Relaxed structures from a DFT study of interstitial O in a stack of monoclinic HfO2(010) between TiN(001) electrodes with 3.7 more O per nm²

They can include metastable forms and reference structures, such as a clean host or a free molecule. Learned potentials proposed many of the starting structures, and made any amorphous part.

A periodic cell (Hf56N60O121Ti60), relaxed in r2SCAN:
297
Lattice="10.59 0 0 3.6134 10.0883 0 -0.6001 1.0899 30.2853" pbc="T T T"
Ti 4.878 3.213 0.031
N 8.72 0.317 0.097
N 4.635 1.174 0.114
N 11.1 2.033 0.122
N 6.963 2.847 0.149
N 2.877 3.726 0.126
N 9.328 4.526 0.123
N 11.731 6.201 0.08
N 3.503 7.954 0.085
N 5.235 5.363 0.193
N 7.615 7.072 0.159
N 9.978 8.732 0.162
N 5.886 9.614 0.157
N 6.684 0.763 2.14
N 2.566 1.604 2.133
N 9.047 2.447 2.12
N 4.928 3.281 2.143
N 11.413 4.129 2.139
N 3.196 5.827 2.139
N 9.667 6.629 2.133
N 5.559 7.497 2.149
N 12.036 8.32 2.12
N 3.814 10.016 2.132
Ti 8.747 0.329 2.166
Ti 4.63 1.165 2.211
Ti 11.097 2.02 2.17
Ti 6.992 2.905 2.176
Ti 2.867 3.727 2.196
Ti 9.335 4.54 2.185
N 7.299 4.967 2.196
Ti 5.28 5.406 2.208
Ti 11.728 6.219 2.2
Ti 7.589 7.047 2.188
Ti 3.523 7.938 2.182
Ti 9.977 8.731 2.205
N 7.931 9.164 2.171
Ti 5.862 9.568 2.185
N 8.742 0.349 4.278
Ti 6.689 0.762 4.296
N 4.628 1.186 4.286
Ti 2.565 1.613 4.283
N 11.103 2.03 4.279
Ti 9.053 2.442 4.266
N 6.997 2.868 4.288
Ti 4.935 3.283 4.263
N 2.882 3.716 4.279
Ti 11.422 4.128 4.302
N 9.361 4.543 4.285
Ti 7.301 4.962 4.341
N 5.25 5.397 4.286
Ti 3.197 5.826 4.287
N 11.729 6.235 4.28
Ti 9.669 6.643 4.279
N 7.613 7.069 4.279
Ti 5.566 7.504 4.303
N 3.508 7.923 4.27
Ti 12.035 8.343 4.265
N 9.986 8.75 4.292
Ti 7.935 9.175 4.308
N 5.872 9.595 4.276
Ti 3.814 10.027 4.317
Ti 8.746 0.349 6.388
N 6.688 0.764 6.442
Ti 4.629 1.206 6.367
N 2.572 1.617 6.434
Ti 11.105 2.049 6.385
N 9.059 2.448 6.447
Ti 7.001 2.852 6.386
N 4.94 3.292 6.413
Ti 2.892 3.731 6.359
N 11.427 4.15 6.438
Ti 9.37 4.529 6.376
Ti 5.255 5.397 6.364
N 3.195 5.836 6.436
Ti 11.728 6.257 6.362
N 9.674 6.646 6.431
Ti 7.613 7.063 6.363
N 5.568 7.498 6.424
Ti 3.508 7.938 6.365
N 12.038 8.343 6.436
Ti 9.999 8.752 6.379
N 7.94 9.181 6.439
Ti 5.878 9.588 6.366
N 3.823 10.027 6.441
N 7.309 4.954 6.452
N 4.622 1.195 8.446
N 2.897 3.746 8.412
N 7.614 7.056 8.4
N 3.514 7.957 8.429
N 8.749 0.35 8.454
N 0.544 2.058 8.499
N 7.003 2.832 8.471
N 9.392 4.526 8.48
N 5.251 5.4 8.463
N 11.709 6.28 8.465
N 9.982 8.74 8.485
N 5.891 9.609 8.454
Ti 6.73 0.821 8.584
Ti 2.548 1.571 8.561
Ti 11.485 4.222 8.588
Ti 7.276 4.888 8.573
Ti 3.243 5.918 8.58
Ti 9.616 6.601 8.579
Ti 5.676 7.484 8.635
Ti 7.954 9.228 8.565
Ti 3.799 9.958 8.579
Ti 9.152 2.47 8.69
Ti 4.838 3.312 8.653
Ti 11.959 8.324 8.721
O 4.788 3.248 10.458
O 1.227 4.256 10.532
O 7.289 4.506 10.496
O 3.206 6.368 10.464
O 9.257 6.641 10.469
O 5.796 7.567 10.454
O 8.156 9.322 10.52
O 6.974 0.891 10.582
O 2.36 1.504 10.55
O 9.392 2.254 10.596
O 11.722 8.54 10.613
O 3.602 9.846 10.557
Hf 0.751 2.482 11.429
Hf 6.406 2.732 11.423
Hf 9.78 8.365 11.444
Hf 4.208 8.034 11.47
Hf 12.413 10.458 11.638
Hf 7.109 10.49 11.885
Hf 2.547 5.255 12
Hf 8.067 5.629 11.965
O 5.063 1.514 12.549
O 10.263 1.436 12.793
O 4.116 6.54 12.803
O 9.539 6.829 12.846
O 5.64 9.175 12.765
O 10.978 9.274 12.932
O 7.666 1.714 12.993
O 1.128 3.933 12.991
O 6.52 4.102 12.964
O 9.09 4.295 13.02
O 2.968 9.051 12.963
O 2.306 1.594 13.13
O 3.753 4.092 13.091
O 8.336 9.167 13.05
O 12.15 6.517 13.178
O 6.844 6.614 13.174
Hf 5.241 5.397 14.003
Hf 10.548 5.454 14.02
Hf 4.411 10.416 14.027
Hf 9.724 10.531 14.018
Hf 7.919 3.232 14.442
Hf 12.332 8.215 14.444
Hf 2.57 3.156 14.505
Hf 7.065 8.195 14.452
O 6.239 2.129 15.148
O 0.933 2.026 15.238
O 5.391 7.124 15.179
O 10.714 7.129 15.232
O 9.346 4.548 15.531
O 3.182 9.565 15.499
O 5.862 9.589 15.504
O 8.511 9.613 15.522
O 11.142 9.625 15.529
O 4.051 4.542 15.557
O 1.386 4.554 15.554
O 6.704 4.575 15.558
O 3.602 2.052 15.845
O 8.857 2.078 15.842
O 2.733 7.113 15.846
O 8.035 7.133 15.855
Hf 5.274 3.173 16.608
Hf 10.552 3.155 16.604
Hf 4.418 8.187 16.592
Hf 9.721 8.224 16.603
Hf 2.665 5.431 17.036
Hf 7.964 5.438 17.046
Hf 7.128 10.468 17.026
Hf 12.409 10.482 17.034
O 5.213 1.457 17.735
O 4.361 6.501 17.742
O 9.655 6.511 17.748
O 10.481 1.459 17.753
O 5.69 9.098 18.049
O 1.235 4.048 18.075
O 9.176 4.049 18.149
O 6.535 4.054 18.076
O 3.039 9.086 18.13
O 8.337 9.092 18.145
O 10.986 9.104 18.067
O 3.887 4.041 18.151
O 2.571 1.463 18.472
O 7.859 1.468 18.48
O 1.726 6.506 18.48
O 7.015 6.516 18.473
Hf 5.318 5.44 19.188
Hf 10.611 5.443 19.185
Hf 4.477 10.479 19.173
Hf 9.768 10.488 19.188
Hf 2.615 3.174 19.618
Hf 7.918 3.178 19.626
Hf 7.071 8.228 19.618
Hf 12.365 8.218 19.617
O 0.914 2.1 20.321
O 6.204 2.112 20.326
O 5.364 7.16 20.31
O 10.659 7.158 20.318
O 3.205 9.617 20.642
O 1.403 4.559 20.733
O 4.052 4.572 20.663
O 6.704 4.577 20.712
O 9.357 4.568 20.664
O 5.853 9.613 20.718
O 8.499 9.629 20.658
O 11.149 9.611 20.726
O 8.035 7.161 21.042
O 3.549 2.122 21.078
O 8.878 2.117 21.06
O 2.717 7.151 21.055
Hf 5.265 3.195 21.767
Hf 10.579 3.175 21.776
Hf 4.414 8.23 21.756
Hf 9.722 8.235 21.774
Hf 2.668 5.441 22.211
Hf 7.98 5.469 22.189
Hf 7.105 10.501 22.211
Hf 12.418 10.492 22.196
O 4.353 6.529 22.911
O -0.089 1.493 22.97
O 5.169 1.53 22.967
O 9.668 6.545 22.956
O 6.554 4.067 23.22
O 5.671 9.107 23.237
O 1.262 4.041 23.271
O 3.897 4.059 23.304
O 9.226 4.098 23.294
O 3.024 9.102 23.252
O 8.331 9.13 23.254
O 10.98 9.112 23.258
O 7.811 1.519 23.559
O 1.695 6.529 23.61
O 6.994 6.556 23.563
O 2.568 1.447 23.706
Hf 5.349 5.474 24.315
Hf 9.783 10.503 24.327
Hf 10.665 5.445 24.364
Hf 4.452 10.424 24.38
Hf 7.996 3.198 24.717
Hf 2.723 3.144 24.826
Hf 7.12 8.248 24.788
Hf 12.436 8.226 24.817
O 5.516 7.074 25.562
O 6.469 2.007 25.742
O 10.833 7.112 25.682
O 3.286 9.395 25.748
O 8.597 9.558 25.743
O 1.124 1.866 25.809
O 6.801 4.524 25.811
O 4.098 4.597 25.787
O 9.44 4.565 25.847
O 11.195 9.689 25.816
O 1.427 4.382 25.876
O 5.864 9.534 25.864
O 9.078 2.097 25.995
O 2.871 6.904 26.012
O 8.251 7.085 25.958
O 3.769 2.197 26.351
Hf 9.756 8.342 26.831
Hf 4.374 8.055 26.92
Hf 5.394 3.466 27.038
Hf 10.517 3.125 27.184
Hf 8.175 5.516 27.239
Hf 7.859 1.077 27.303
Hf 2.545 5.356 27.342
Hf 6.072 10.985 27.301
O 9.695 1.354 28.239
O 11.225 5.051 28.218
O 6.467 5.173 28.157
O 4.629 9.671 28.226
O 6.315 2.065 28.296
O 1.644 2.516 28.313
O 8.798 3.793 28.267
O 3.994 4.288 28.346
O 8.969 7.195 28.344
O 11.004 9.389 28.289
O 2.979 7.044 28.415
O 7.485 10.206 28.418
O 5.685 7.506 28.453
Ti 6.4 6.236 29.781
Ti 5.017 8.699 29.87
Ti 3.148 11.057 30.02
Ti 10.929 5.228 30.099
Ti 8.477 3.646 30.242
Ti 11.345 9.377 30.221
Ti 7.436 10.254 30.216
Ti 6.112 1.918 30.254
Ti 1.92 2.636 30.267
Ti 2.622 6.983 30.269
Ti 9.033 7.598 30.279

A periodic cell (Hf56N60O121Ti60), relaxed in r2SCAN:
297
Lattice="10.59 0 0 3.6134 10.0883 0 -0.6001 1.0899 30.2853" pbc="T T T"
Ti 6.818 0.895 0.016
N 8.809 0.393 0.106
N 11.178 2.108 0.104
N 7.055 2.93 0.112
N 2.943 3.806 0.078
N 11.806 6.249 0.086
N 3.579 7.996 0.063
N 5.967 9.691 0.08
N 4.733 1.266 0.152
N 9.413 4.594 0.17
N 5.329 5.463 0.172
N 7.686 7.121 0.164
N 10.083 8.843 0.19
N 6.761 0.83 2.143
N 2.638 1.675 2.105
N 9.121 2.513 2.131
N 5 3.349 2.127
N 3.264 5.882 2.12
N 9.745 6.705 2.15
N 5.637 7.575 2.117
N 12.107 8.376 2.127
N 3.888 10.08 2.121
Ti 8.821 0.388 2.185
Ti 4.698 1.208 2.161
Ti 11.176 2.111 2.162
Ti 7.062 2.943 2.21
Ti 2.93 3.787 2.156
N 11.483 4.194 2.152
Ti 9.442 4.632 2.189
N 7.372 5.034 2.171
Ti 5.327 5.467 2.2
Ti 11.776 6.268 2.179
Ti 7.709 7.154 2.185
Ti 3.574 7.988 2.186
Ti 10.031 8.794 2.2
N 8.005 9.232 2.172
Ti 5.964 9.667 2.161
Ti 5.625 7.567 4.247
N 8.808 0.403 4.284
Ti 6.755 0.823 4.289
N 4.692 1.244 4.271
Ti 2.635 1.67 4.267
N 11.173 2.089 4.274
Ti 9.123 2.494 4.265
N 7.061 2.924 4.288
Ti 4.997 3.342 4.26
N 2.945 3.771 4.259
Ti 11.488 4.183 4.317
N 9.429 4.602 4.284
Ti 7.366 5.017 4.31
N 5.315 5.451 4.28
Ti 3.264 5.875 4.282
N 11.792 6.289 4.269
Ti 9.733 6.703 4.325
N 7.684 7.129 4.275
N 3.571 7.978 4.271
Ti 12.108 8.395 4.259
N 10.052 8.804 4.287
Ti 8.002 9.232 4.33
N 5.941 9.657 4.265
Ti 3.882 10.083 4.292
Ti 8.804 0.395 6.385
N 6.747 0.815 6.439
Ti 4.684 1.258 6.369
N 2.631 1.663 6.426
Ti 0.577 2.093 6.382
N 9.119 2.493 6.444
Ti 7.057 2.908 6.369
N 4.997 3.345 6.405
Ti 2.95 3.777 6.354
N 11.485 4.196 6.441
Ti 9.429 4.582 6.375
N 7.364 5.003 6.446
Ti 5.312 5.443 6.355
N 3.257 5.886 6.427
Ti 11.781 6.304 6.364
N 9.728 6.693 6.442
Ti 7.667 7.113 6.36
N 5.623 7.549 6.402
Ti 3.566 7.984 6.36
N 12.099 8.39 6.435
Ti 10.054 8.792 6.38
N 7.994 9.23 6.436
Ti 5.938 9.641 6.362
N 3.881 10.073 6.431
N 8.8 0.387 8.448
N 4.674 1.242 8.448
N 7.054 2.876 8.448
N 2.947 3.787 8.409
N 7.657 7.099 8.399
N 3.57 7.996 8.427
N 5.94 9.65 8.444
N 0.595 2.096 8.495
N 9.438 4.563 8.482
N 5.304 5.449 8.451
N 11.763 6.319 8.469
N 10.032 8.786 8.487
Ti 8.012 9.27 8.544
Ti 6.779 0.867 8.58
Ti 2.603 1.617 8.565
Ti 4.889 3.358 8.64
Ti 11.537 4.252 8.586
Ti 7.329 4.928 8.592
Ti 3.284 5.962 8.569
Ti 9.667 6.635 8.561
Ti 3.85 9.996 8.585
Ti 9.198 2.513 8.691
Ti 5.728 7.524 8.65
Ti 12 8.368 8.722
O 4.809 3.295 10.448
O 2.401 1.516 10.548
O 1.259 4.256 10.534
O 7.309 4.513 10.495
O 3.227 6.381 10.466
O 9.28 6.645 10.468
O 5.817 7.608 10.463
O 8.194 9.339 10.519
O 7.011 0.941 10.567
O 9.432 2.272 10.589
O 11.747 8.57 10.616
O 3.635 9.871 10.563
Hf 0.777 2.475 11.43
Hf 6.387 2.735 11.443
Hf 9.792 8.357 11.444
Hf 4.202 8.036 11.471
Hf 12.422 10.477 11.64
Hf 7.107 10.462 11.884
Hf 2.554 5.255 11.996
Hf 8.078 5.632 11.972
O 5.058 1.496 12.54
O 10.266 1.436 12.793
O 4.119 6.535 12.803
O 5.635 9.158 12.782
O 9.544 6.819 12.851
O 10.976 9.272 12.934
O 7.662 1.706 13.002
O 1.127 3.925 12.991
O 6.513 4.095 12.975
O 9.08 4.286 13.031
O 2.962 9.045 12.962
O 2.297 1.577 13.127
O 3.746 4.081 13.093
O 8.328 9.146 13.054
O 12.145 6.505 13.18
O 6.839 6.598 13.182
Hf 5.226 5.381 14.012
Hf 10.543 5.432 14.029
Hf 4.396 10.399 14.033
Hf 9.709 10.508 14.027
Hf 12.314 8.201 14.444
Hf 2.553 3.14 14.505
Hf 7.901 3.218 14.45
Hf 7.045 8.18 14.458
O 6.213 2.107 15.149
O 0.913 2.005 15.242
O 5.372 7.1 15.19
O 10.697 7.106 15.239
O 9.325 4.521 15.539
O 3.156 9.539 15.502
O 5.832 9.564 15.513
O 8.484 9.584 15.524
O 11.111 9.6 15.533
O 1.361 4.529 15.556
O 4.025 4.514 15.561
O 6.675 4.547 15.571
O 3.572 2.02 15.845
O 8.826 2.047 15.845
O 2.704 7.085 15.848
O 8.006 7.101 15.86
Hf 5.236 3.136 16.612
Hf 10.519 3.116 16.608
Hf 4.383 8.151 16.597
Hf 9.686 8.187 16.605
Hf 2.624 5.402 17.045
Hf 7.084 10.437 17.036
Hf 12.368 10.453 17.043
Hf 7.929 5.405 17.055
O 5.164 1.42 17.744
O 10.436 1.42 17.761
O 4.32 6.462 17.752
O 9.615 6.474 17.754
O 1.188 4.008 18.075
O 6.485 4.009 18.091
O 2.989 9.048 18.142
O 8.287 9.049 18.144
O 5.643 9.051 18.059
O 10.942 9.064 18.074
O 3.834 3.999 18.152
O 9.127 4.007 18.157
O 2.507 1.417 18.471
O 7.803 1.429 18.481
O 6.967 6.462 18.485
O 12.265 6.466 18.486
Hf 5.26 5.383 19.197
Hf 10.558 5.39 19.195
Hf 4.417 10.424 19.19
Hf 9.715 10.438 19.195
Hf 2.555 3.124 19.62
Hf 7.852 3.136 19.634
Hf 7.015 8.174 19.617
Hf 12.308 8.179 19.625
O 0.851 2.046 20.337
O 6.147 2.054 20.341
O 5.308 7.095 20.324
O 10.6 7.104 20.324
O 1.335 4.507 20.722
O 3.987 4.51 20.662
O 9.281 4.515 20.671
O 5.785 9.546 20.714
O 3.145 9.554 20.666
O 8.436 9.561 20.65
O 11.081 9.558 20.732
O 6.628 4.509 20.754
O 3.503 2.05 21.051
O 8.796 2.051 21.057
O 2.667 7.09 21.054
O 7.946 7.101 21.067
Hf 5.185 3.121 21.78
Hf 10.479 3.116 21.772
Hf 4.354 8.14 21.772
Hf 9.646 8.165 21.773
Hf 2.595 5.393 22.199
Hf 7.883 5.411 22.23
Hf 7.028 10.423 22.195
Hf 12.328 10.446 22.224
O -0.221 1.444 22.988
O 5.06 1.454 22.983
O 4.299 6.446 22.966
O 9.572 6.482 22.951
O 1.149 3.991 23.238
O 5.602 9.004 23.238
O 8.243 9.043 23.242
O 3.789 3.994 23.279
O 6.429 3.991 23.297
O 9.1 4.03 23.311
O 2.95 9.043 23.289
O 10.909 9.037 23.262
O 2.347 1.39 23.551
O 7.718 1.463 23.591
O 1.6 6.474 23.569
O 6.928 6.438 23.673
Hf 4.354 10.336 24.339
Hf 9.696 10.405 24.327
Hf 5.247 5.343 24.422
Hf 10.565 5.4 24.371
Hf 2.55 3.073 24.688
Hf 7.867 3.162 24.783
Hf 12.317 8.121 24.821
Hf 7.066 8.179 24.816
O 10.743 7.052 25.622
O 6.348 1.871 25.733
O 5.473 6.947 25.678
O 8.518 9.467 25.71
O 0.982 1.771 25.805
O 1.356 4.314 25.83
O 3.991 4.28 25.804
O 9.363 4.523 25.838
O 3.176 9.311 25.827
O 5.734 9.453 25.802
O 2.844 6.755 25.922
O 11.116 9.612 25.862
O 3.541 1.828 25.951
O 9.004 2.077 26.031
O 6.684 4.406 25.999
O 8.161 7.068 26.091
Hf 4.283 8.003 26.852
Hf 9.685 8.306 26.931
Hf 4.978 2.705 27.058
Hf 10.504 3.15 27.15
Hf 2.645 5.219 27.279
Hf 8.019 5.452 27.252
Hf 5.861 10.918 27.281
Hf 11.589 11.05 27.354
O 3.989 1.106 28.195
O 9.9 1.253 28.235
O 1.687 2.583 28.215
O 11.384 4.969 28.156
O 6.485 1.987 28.313
O 8.805 3.806 28.311
O 4.191 4.212 28.305
O 9.515 6.698 28.276
O 3.145 6.944 28.334
O 5.195 9.133 28.308
O 6.582 6.119 28.418
O 11.196 9.303 28.351
O 8.44 8.877 28.495
Ti 7.686 10.147 29.82
Ti 10.91 5.365 29.911
Ti 9.085 7.7 29.906
Ti 3.186 11.156 30.124
Ti 1.985 2.691 30.237
Ti 4.389 4.37 30.243
Ti 6.671 6.124 30.209
Ti 2.756 6.981 30.229
Ti 11.493 9.397 30.248
Ti 8.56 3.665 30.261
Ti 5.063 8.778 30.269

A periodic cell (Hf56N60O121Ti60), relaxed in r2SCAN:
297
Lattice="10.59 0 0 3.6134 10.0883 0 -0.6001 1.0899 30.2853" pbc="T T T"
Ti 6.795 0.916 0.018
N 4.728 1.295 0.129
N 11.202 2.111 0.094
N 7.093 2.959 0.136
N 2.985 3.821 0.068
N 11.837 6.323 0.054
N 7.746 7.164 0.085
N 5.946 9.734 0.084
N 8.82 0.522 0.165
N 9.466 4.637 0.179
N 5.365 5.515 0.186
N 3.636 7.97 0.183
N 10.068 8.881 0.185
N 6.778 0.87 2.149
N 2.658 1.708 2.111
N 5.03 3.383 2.132
N 11.519 4.227 2.124
N 3.289 5.908 2.141
N 9.778 6.747 2.125
N 5.672 7.603 2.134
N 12.132 8.424 2.114
N 3.907 10.108 2.15
Ti 8.861 0.417 2.175
Ti 4.705 1.272 2.195
Ti 11.201 2.101 2.163
N 9.151 2.551 2.151
Ti 7.094 2.978 2.212
Ti 2.964 3.801 2.181
Ti 9.47 4.669 2.189
N 7.405 5.072 2.161
Ti 5.359 5.501 2.219
Ti 11.81 6.341 2.187
Ti 7.745 7.17 2.195
Ti 3.586 8.04 2.185
Ti 10.095 8.828 2.19
N 8.02 9.274 2.157
Ti 5.94 9.714 2.161
N 8.828 0.432 4.283
Ti 6.776 0.849 4.295
N 4.714 1.276 4.277
Ti 2.651 1.699 4.284
N 11.194 2.116 4.277
Ti 9.148 2.529 4.283
N 7.084 2.955 4.293
Ti 5.022 3.373 4.259
N 2.969 3.802 4.265
Ti 11.511 4.217 4.289
N 9.453 4.635 4.283
Ti 7.397 5.047 4.306
N 5.341 5.482 4.288
Ti 3.283 5.91 4.289
N 11.816 6.324 4.266
Ti 9.76 6.737 4.312
N 7.706 7.159 4.267
Ti 5.651 7.599 4.265
N 3.591 8.008 4.279
Ti 12.124 8.426 4.31
N 10.073 8.837 4.284
Ti 8.019 9.265 4.299
N 5.958 9.687 4.265
Ti 3.897 10.103 4.331
Ti 7.684 7.141 6.349
Ti 8.823 0.427 6.394
N 6.764 0.84 6.441
Ti 4.703 1.282 6.363
N 2.649 1.69 6.432
Ti 0.596 2.118 6.385
Ti 7.076 2.933 6.373
N 5.016 3.37 6.409
Ti 2.966 3.807 6.353
N 11.503 4.22 6.435
Ti 9.448 4.602 6.371
N 7.386 5.029 6.445
Ti 5.333 5.47 6.355
N 3.275 5.911 6.432
Ti 11.802 6.328 6.358
N 9.746 6.719 6.435
N 5.643 7.575 6.41
Ti 3.59 8.009 6.373
Ti 10.069 8.823 6.378
N 8.013 9.257 6.429
Ti 5.955 9.664 6.365
N 9.139 2.52 6.451
N 12.114 8.415 6.454
N 3.901 10.102 6.452
N 4.693 1.261 8.445
N 7.067 2.899 8.449
N 2.962 3.814 8.405
N 7.675 7.123 8.391
N 5.963 9.671 8.446
N 8.816 0.41 8.461
N 0.612 2.124 8.503
N 9.455 4.587 8.477
N 5.323 5.469 8.453
N 11.777 6.333 8.464
N 3.589 8.018 8.453
N 10.042 8.807 8.483
Ti 6.791 0.888 8.576
Ti 2.622 1.637 8.562
Ti 4.907 3.383 8.641
Ti 11.552 4.278 8.6
Ti 7.344 4.949 8.596
Ti 3.301 5.978 8.564
Ti 9.682 6.655 8.555
Ti 5.745 7.549 8.646
Ti 8.029 9.292 8.553
Ti 3.864 10.018 8.587
Ti 9.212 2.532 8.68
Ti 12.019 8.392 8.689
O 4.812 3.314 10.449
O 2.421 1.525 10.548
O 1.259 4.253 10.533
O 7.314 4.522 10.495
O 3.225 6.372 10.464
O 9.288 6.651 10.458
O 5.822 7.626 10.465
O 8.208 9.344 10.514
O 7.013 0.946 10.565
O 9.429 2.283 10.589
O 11.765 8.582 10.61
O 3.662 9.907 10.578
Hf 0.772 2.457 11.415
Hf 6.383 2.734 11.441
Hf 4.185 8.03 11.445
Hf 9.811 8.357 11.43
Hf 12.424 10.48 11.628
Hf 7.1 10.448 11.882
Hf 2.558 5.242 11.994
Hf 8.085 5.635 11.97
O 5.054 1.484 12.53
O 10.263 1.434 12.794
O 4.128 6.524 12.787
O 9.56 6.81 12.837
O 5.633 9.141 12.789
O 10.977 9.263 12.932
O 7.656 1.696 13.001
O 1.125 3.909 12.983
O 6.506 4.083 12.978
O 9.072 4.28 13.03
O 2.96 9.034 12.955
O 2.295 1.556 13.131
O 3.742 4.067 13.096
O 8.326 9.131 13.05
O 12.15 6.487 13.183
O 6.841 6.583 13.185
Hf 5.218 5.369 14.008
Hf 10.54 5.415 14.023
Hf 4.386 10.381 14.024
Hf 9.701 10.493 14.019
Hf 7.89 3.205 14.445
Hf 12.305 8.189 14.435
Hf 2.543 3.122 14.499
Hf 7.032 8.171 14.45
O 6.199 2.091 15.144
O 0.901 1.986 15.238
O 5.36 7.083 15.188
O 10.689 7.088 15.234
O 9.313 4.502 15.536
O 3.142 9.52 15.496
O 5.815 9.546 15.518
O 8.469 9.566 15.52
O 11.095 9.582 15.528
O 1.347 4.508 15.553
O 4.013 4.496 15.559
O 6.661 4.528 15.573
O 3.555 2.002 15.849
O 8.808 2.027 15.845
O 2.691 7.065 15.844
O 7.989 7.082 15.857
Hf 5.221 3.114 16.606
Hf 10.501 3.091 16.599
Hf 4.366 8.129 16.59
Hf 9.669 8.162 16.596
Hf 2.608 5.379 17.036
Hf 7.071 10.412 17.031
Hf 12.349 10.429 17.036
Hf 7.91 5.385 17.051
O 5.153 1.393 17.735
O 4.3 6.439 17.75
O 9.596 6.448 17.749
O 10.423 1.391 17.751
O 1.168 3.975 18.074
O 6.465 3.985 18.096
O 2.968 9.02 18.136
O 5.623 9.023 18.062
O 8.266 9.021 18.142
O 10.922 9.035 18.065
O 3.813 3.975 18.151
O 9.103 3.98 18.155
O 2.495 1.384 18.478
O 7.789 1.398 18.485
O 6.942 6.437 18.483
O 12.239 6.43 18.479
Hf 5.235 5.359 19.193
Hf 10.528 5.351 19.186
Hf 4.393 10.394 19.178
Hf 9.692 10.406 19.19
Hf 2.53 3.096 19.609
Hf 7.824 3.105 19.632
Hf 6.985 8.146 19.616
Hf 12.281 8.142 19.611
O 0.819 2.015 20.32
O 6.108 2.031 20.326
O 5.275 7.07 20.323
O 10.572 7.065 20.312
O 8.404 9.525 20.645
O 1.301 4.468 20.725
O 3.959 4.482 20.659
O 9.251 4.474 20.672
O 3.114 9.523 20.654
O 5.752 9.518 20.73
O 11.053 9.522 20.714
O 6.595 4.476 20.768
O 2.632 7.054 21.049
O 3.461 2.035 21.071
O 8.756 2.017 21.074
O 7.913 7.05 21.055
Hf 9.605 8.11 21.75
Hf 5.164 3.1 21.781
Hf 10.454 3.07 21.766
Hf 4.309 8.122 21.764
Hf 2.564 5.333 22.19
Hf 7.852 5.365 22.241
Hf 6.996 10.406 22.192
Hf 12.31 10.389 22.206
O 5.086 1.402 22.928
O 9.538 6.419 22.939
O -0.203 1.387 22.957
O 4.236 6.423 22.951
O 8.191 9.001 23.227
O 10.865 8.984 23.215
O 1.137 3.915 23.256
O 6.422 3.94 23.334
O 3.775 3.951 23.29
O 9.073 3.952 23.321
O 2.913 8.997 23.27
O 5.546 8.992 23.264
O 1.563 6.402 23.557
O 6.84 6.434 23.615
O 2.425 1.342 23.653
O 7.758 1.374 23.654
Hf 10.524 5.301 24.347
Hf 9.649 10.337 24.272
Hf 5.19 5.343 24.363
Hf 4.332 10.343 24.378
Hf 2.526 3.043 24.791
Hf 7.87 3.06 24.832
Hf 12.302 8.046 24.786
Hf 6.937 8.182 24.792
O 5.361 6.956 25.632
O 10.669 6.965 25.561
O 6.276 1.798 25.681
O 0.951 1.858 25.745
O 8.426 9.423 25.679
O 3.914 4.386 25.786
O 9.277 4.456 25.821
O 3.13 9.289 25.769
O 11.039 9.481 25.782
O 1.292 4.352 25.882
O 5.682 9.498 25.897
O 2.693 6.756 26.024
O 8.033 6.944 25.96
O 6.58 4.305 26.051
O 3.538 1.935 26.221
O 8.866 2.03 26.305
Hf 9.572 8.148 26.725
Hf 5.079 3.012 26.948
Hf 4.165 7.977 26.86
Hf 10.517 3.232 27.194
Hf 7.93 5.431 27.285
Hf 11.206 10.887 27.27
Hf 5.725 10.937 27.439
Hf 2.542 5.149 27.46
O 0.208 1.426 28.175
O 2.027 2.999 28.186
O 11.18 5.133 28.238
O 6.288 2.021 28.306
O 8.776 3.839 28.333
O 4.309 4.34 28.328
O 8.999 6.989 28.285
O 10.354 9.172 28.296
O 6.479 6.037 28.421
O 3.068 6.931 28.389
O 5.03 9.024 28.364
O 7.416 10.479 28.385
O 12.509 10.202 28.6
Ti 3.197 11.086 29.895
Ti 9.173 7.775 30.016
Ti 11.451 9.452 30.029
Ti 10.962 5.342 30.114
Ti 2.022 2.797 30.191
Ti 6.729 6.186 30.209
Ti 5.098 8.719 30.248
Ti 7.496 10.372 30.166
Ti 8.573 3.677 30.269
Ti 4.44 4.436 30.272
Ti 2.761 7.024 30.267
